Relaxed structures: YRhAl5

The amount of Cd in YRhAl5 was varied, by putting it in place of one Al atom (12-fold site) in cells of 56, 28 and 14 atoms. In each cell the atoms and the lattice relaxed.

YRhAl5 (P4/mmm), relaxed in LDA (VASP):
{"group": "P4/mmm", "cell": {"a": 4.221, "c": 6.823}, "sites": [["Al", "1c", 0.5, 0.5, 0], ["Al", "4i", 0, 0.5, 0.3039], ["Rh", "1b", 0, 0, 0.5], ["Y", "1a", 0, 0, 0]]}

YRhAl5 (P4/mmm), relaxed in r2SCAN+SOC (our DFT code):
{"group": "P4/mmm", "cell": {"a": 4.272, "c": 6.888}, "sites": [["Al", "1c", 0.5, 0.5, 0], ["Al", "4i", 0, 0.5, 0.3054], ["Rh", "1b", 0, 0, 0.5], ["Y", "1a", 0, 0, 0]]}

YRhAl5 (P4/mmm), relaxed in MS1 (VASP):
{"group": "P4/mmm", "cell": {"a": 4.273, "c": 6.909}, "sites": [["Al", "1c", 0.5, 0.5, 0], ["Al", "4i", 0, 0.5, 0.3052], ["Rh", "1b", 0, 0, 0.5], ["Y", "1a", 0, 0, 0]]}

YRhAl5 (P4/mmm), relaxed in HSE06 (our DFT code):
{"group": "P4/mmm", "cell": {"a": 4.265, "c": 6.891}, "sites": [["Al", "1c", 0.5, 0.5, 0], ["Al", "4i", 0, 0.5, 0.3061], ["Rh", "1b", 0, 0, 0.5], ["Y", "1a", 0, 0, 0]]}

YRhAl5 (P4/mmm), relaxed in HISS (our DFT code):
{"group": "P4/mmm", "cell": {"a": 4.259, "c": 6.871}, "sites": [["Al", "1c", 0.5, 0.5, 0], ["Al", "4i", 0, 0.5, 0.3063], ["Rh", "1b", 0, 0, 0.5], ["Y", "1a", 0, 0, 0]]}

Cd substituting for Al (12-fold site) in YRhAl5 (P4/mmm), 2.5% Cd, relaxed in r2SCAN (our DFT code) (doubtful: the k-mesh, or the interpolation on it, may be too coarse):
{"group": "I4/mmm", "cell": {"a": 12.105, "c": 13.79}, "sites": [["Al", "2b", 0, 0, 0.5], ["Al", "4c", 0, 0.5, 0], ["Al", "8h", 0.2499, 0.2499, 0], ["Al", "16m", 0.1247, 0.1247, 0.3473], ["Al", "16m", 0.1261, 0.1261, 0.1531], ["Al", "32o", 0.1249, 0.3749, 0.347], ["Cd", "2a", 0, 0, 0], ["Rh", "16n", 0, 0.2499, 0.2502], ["Y", "8i", 0, 0.2536, 0], ["Y", "8j", 0, 0.2504, 0.5]]}

Cd substituting for Al (12-fold site) in YRhAl5 (P4/mmm), 2.5% Cd, relaxed in PBEsol (our DFT code) (doubtful: the k-mesh, or the interpolation on it, may be too coarse):
{"group": "I4/mmm", "cell": {"a": 12.044, "c": 13.745}, "sites": [["Al", "2b", 0, 0, 0.5], ["Al", "4c", 0, 0.5, 0], ["Al", "8h", 0.2499, 0.2499, 0], ["Al", "16m", 0.1247, 0.1247, 0.3477], ["Al", "16m", 0.126, 0.126, 0.1523], ["Al", "32o", 0.1249, 0.3748, 0.3475], ["Cd", "2a", 0, 0, 0], ["Rh", "16n", 0, 0.2498, 0.2501], ["Y", "8i", 0, 0.2537, 0], ["Y", "8j", 0, 0.2503, 0.5]]}

Cd substituting for Al (12-fold site) in YRhAl5 (P4/mmm), 2.5% Cd, relaxed in r2SCAN+SOC (our DFT code) (doubtful: the k-mesh, or the interpolation on it, may be too coarse):
{"group": "I4/mmm", "cell": {"a": 12.105, "c": 13.789}, "sites": [["Al", "2b", 0, 0, 0.5], ["Al", "4c", 0, 0.5, 0], ["Al", "8h", 0.2499, 0.2499, 0], ["Al", "16m", 0.1246, 0.1246, 0.3473], ["Al", "16m", 0.1261, 0.1261, 0.1531], ["Al", "32o", 0.1249, 0.3749, 0.3469], ["Cd", "2a", 0, 0, 0], ["Rh", "16n", 0, 0.2499, 0.2502], ["Y", "8i", 0, 0.2535, 0], ["Y", "8j", 0, 0.2504, 0.5]]}

Cd substituting for Al (12-fold site) in YRhAl5 (P4/mmm), 2.5% Cd, relaxed in MS1 (VASP) (doubtful: the k-mesh, or the interpolation on it, may be too coarse):
{"group": "I4/mmm", "cell": {"a": 12.111, "c": 13.82}, "sites": [["Al", "2b", 0, 0, 0.5], ["Al", "4c", 0, 0.5, 0], ["Al", "8h", 0.2498, 0.2498, 0], ["Al", "16m", 0.1246, 0.1246, 0.3474], ["Al", "16m", 0.1258, 0.1258, 0.1528], ["Al", "32o", 0.1249, 0.3748, 0.347], ["Cd", "2a", 0, 0, 0], ["Rh", "16n", 0, 0.2497, 0.2501], ["Y", "8i", 0, 0.2541, 0], ["Y", "8j", 0, 0.2504, 0.5]]}

Cd substituting for Al (12-fold site) in YRhAl5 (P4/mmm), 2.5% Cd, relaxed in HSE06 (our DFT code) (doubtful: the k-mesh, or the interpolation on it, may be too coarse):
{"group": "I4/mmm", "cell": {"a": 12.086, "c": 13.796}, "sites": [["Al", "2b", 0, 0, 0.5], ["Al", "4c", 0, 0.5, 0], ["Al", "8h", 0.2499, 0.2499, 0], ["Al", "16m", 0.1247, 0.1247, 0.3469], ["Al", "16m", 0.1259, 0.1259, 0.1534], ["Al", "32o", 0.125, 0.3749, 0.3466], ["Cd", "2a", 0, 0, 0], ["Rh", "16n", 0, 0.2498, 0.2503], ["Y", "8i", 0, 0.254, 0], ["Y", "8j", 0, 0.2505, 0.5]]}

Cd substituting for Al (12-fold site) in YRhAl5 (P4/mmm), 2.5% Cd, relaxed in HISS (our DFT code) (doubtful: the k-mesh, or the interpolation on it, may be too coarse):
{"group": "I4/mmm", "cell": {"a": 12.065, "c": 13.76}, "sites": [["Al", "2b", 0, 0, 0.5], ["Al", "4c", 0, 0.5, 0], ["Al", "8h", 0.2499, 0.2499, 0], ["Al", "16m", 0.1247, 0.1247, 0.3468], ["Al", "16m", 0.1259, 0.1259, 0.1536], ["Al", "32o", 0.125, 0.3749, 0.3464], ["Cd", "2a", 0, 0, 0], ["Rh", "16n", 0, 0.2498, 0.2503], ["Y", "8i", 0, 0.2539, 0], ["Y", "8j", 0, 0.2505, 0.5]]}

Cd substituting for Al (12-fold site) in YRhAl5 (P4/mmm), 5% Cd, relaxed in r2SCAN (our DFT code):
{"group": "I4/mmm", "cell": {"a": 8.571, "c": 13.821}, "sites": [["Al", "2a", 0, 0, 0], ["Al", "4c", 0, 0.5, 0], ["Al", "16n", 0, 0.2494, 0.1532], ["Al", "16n", 0, 0.2529, 0.3467], ["Cd", "2b", 0, 0, 0.5], ["Rh", "8f", 0.25, 0.25, 0.25], ["Y", "8h", 0.2463, 0.2463, 0]]}

Cd substituting for Al (12-fold site) in YRhAl5 (P4/mmm), 5% Cd, relaxed in PBEsol (our DFT code):
{"group": "I4/mmm", "cell": {"a": 8.526, "c": 13.772}, "sites": [["Al", "2a", 0, 0, 0], ["Al", "4c", 0, 0.5, 0], ["Al", "16n", 0, 0.2496, 0.1528], ["Al", "16n", 0, 0.2526, 0.3475], ["Cd", "2b", 0, 0, 0.5], ["Rh", "8f", 0.25, 0.25, 0.25], ["Y", "8h", 0.2463, 0.2463, 0]]}

Cd substituting for Al (12-fold site) in YRhAl5 (P4/mmm), 5% Cd, relaxed in r2SCAN+SOC (our DFT code):
{"group": "I4/mmm", "cell": {"a": 8.571, "c": 13.819}, "sites": [["Al", "2a", 0, 0, 0], ["Al", "4c", 0, 0.5, 0], ["Al", "16n", 0, 0.2494, 0.1532], ["Al", "16n", 0, 0.2529, 0.3467], ["Cd", "2b", 0, 0, 0.5], ["Rh", "8f", 0.25, 0.25, 0.25], ["Y", "8h", 0.2463, 0.2463, 0]]}

Cd substituting for Al (12-fold site) in YRhAl5 (P4/mmm), 5% Cd, relaxed in MS1 (VASP):
{"group": "I4/mmm", "cell": {"a": 8.573, "c": 13.85}, "sites": [["Al", "2b", 0, 0, 0.5], ["Al", "4c", 0, 0.5, 0], ["Al", "16n", 0, 0.2495, 0.3468], ["Al", "16n", 0, 0.2525, 0.1531], ["Cd", "2a", 0, 0, 0], ["Rh", "8f", 0.25, 0.25, 0.25], ["Y", "8h", 0.246, 0.246, 0.5]]}

Cd substituting for Al (12-fold site) in YRhAl5 (P4/mmm), 5% Cd, relaxed in HSE06 (our DFT code):
{"group": "I4/mmm", "cell": {"a": 8.558, "c": 13.829}, "sites": [["Al", "2b", 0, 0, 0.5], ["Al", "4c", 0, 0.5, 0], ["Al", "16n", 0, 0.2494, 0.3464], ["Al", "16n", 0, 0.2527, 0.1536], ["Cd", "2a", 0, 0, 0], ["Rh", "8f", 0.25, 0.25, 0.25], ["Y", "8h", 0.2458, 0.2458, 0.5]]}

Cd substituting for Al (12-fold site) in YRhAl5 (P4/mmm), 5% Cd, relaxed in HISS (our DFT code):
{"group": "I4/mmm", "cell": {"a": 8.544, "c": 13.791}, "sites": [["Al", "2a", 0, 0, 0], ["Al", "4c", 0, 0.5, 0], ["Al", "16n", 0, 0.2494, 0.1537], ["Al", "16n", 0, 0.2525, 0.3461], ["Cd", "2b", 0, 0, 0.5], ["Rh", "8f", 0.25, 0.25, 0.25], ["Y", "8h", 0.2458, 0.2458, 0]]}

Cd substituting for Al (12-fold site) in YRhAl5 (P4/mmm), 10% Cd, relaxed in r2SCAN (our DFT code):
{"group": "I4/mmm", "cell": {"a": 6.091, "c": 13.809}, "sites": [["Al", "2b", 0, 0, 0.5], ["Al", "16m", 0.2464, 0.2464, 0.3465], ["Cd", "2a", 0, 0, 0], ["Rh", "4d", 0, 0.5, 0.25], ["Y", "4c", 0, 0.5, 0]]}

Cd substituting for Al (12-fold site) in YRhAl5 (P4/mmm), 10% Cd, relaxed in PBEsol (our DFT code):
{"group": "I4/mmm", "cell": {"a": 6.058, "c": 13.752}, "sites": [["Al", "2b", 0, 0, 0.5], ["Al", "16m", 0.247, 0.247, 0.3472], ["Cd", "2a", 0, 0, 0], ["Rh", "4d", 0, 0.5, 0.25], ["Y", "4c", 0, 0.5, 0]]}

Cd substituting for Al (12-fold site) in YRhAl5 (P4/mmm), 10% Cd, relaxed in LDA (VASP):
{"group": "I4/mmm", "cell": {"a": 6.015, "c": 13.653}, "sites": [["Al", "2b", 0, 0, 0.5], ["Al", "16m", 0.2474, 0.2474, 0.3475], ["Cd", "2a", 0, 0, 0], ["Rh", "4d", 0, 0.5, 0.25], ["Y", "4c", 0, 0.5, 0]]}

Cd substituting for Al (12-fold site) in YRhAl5 (P4/mmm), 10% Cd, relaxed in r2SCAN+SOC (our DFT code):
{"group": "I4/mmm", "cell": {"a": 6.091, "c": 13.806}, "sites": [["Al", "2b", 0, 0, 0.5], ["Al", "16m", 0.2465, 0.2465, 0.3465], ["Cd", "2a", 0, 0, 0], ["Rh", "4d", 0, 0.5, 0.25], ["Y", "4c", 0, 0.5, 0]]}

Cd substituting for Al (12-fold site) in YRhAl5 (P4/mmm), 10% Cd, relaxed in MS1 (VASP):
{"group": "I4/mmm", "cell": {"a": 6.093, "c": 13.835}, "sites": [["Al", "2b", 0, 0, 0.5], ["Al", "16m", 0.247, 0.247, 0.3467], ["Cd", "2a", 0, 0, 0], ["Rh", "4d", 0, 0.5, 0.25], ["Y", "4c", 0, 0.5, 0]]}

Cd substituting for Al (12-fold site) in YRhAl5 (P4/mmm), 10% Cd, relaxed in HSE06 (our DFT code):
{"group": "I4/mmm", "cell": {"a": 6.083, "c": 13.818}, "sites": [["Al", "2b", 0, 0, 0.5], ["Al", "16m", 0.2467, 0.2467, 0.3461], ["Cd", "2a", 0, 0, 0], ["Rh", "4d", 0, 0.5, 0.25], ["Y", "4c", 0, 0.5, 0]]}

Cd substituting for Al (12-fold site) in YRhAl5 (P4/mmm), 10% Cd, relaxed in HISS (our DFT code):
{"group": "I4/mmm", "cell": {"a": 6.073, "c": 13.78}, "sites": [["Al", "2b", 0, 0, 0.5], ["Al", "16m", 0.2468, 0.2468, 0.346], ["Cd", "2a", 0, 0, 0], ["Rh", "4d", 0, 0.5, 0.25], ["Y", "4c", 0, 0.5, 0]]}
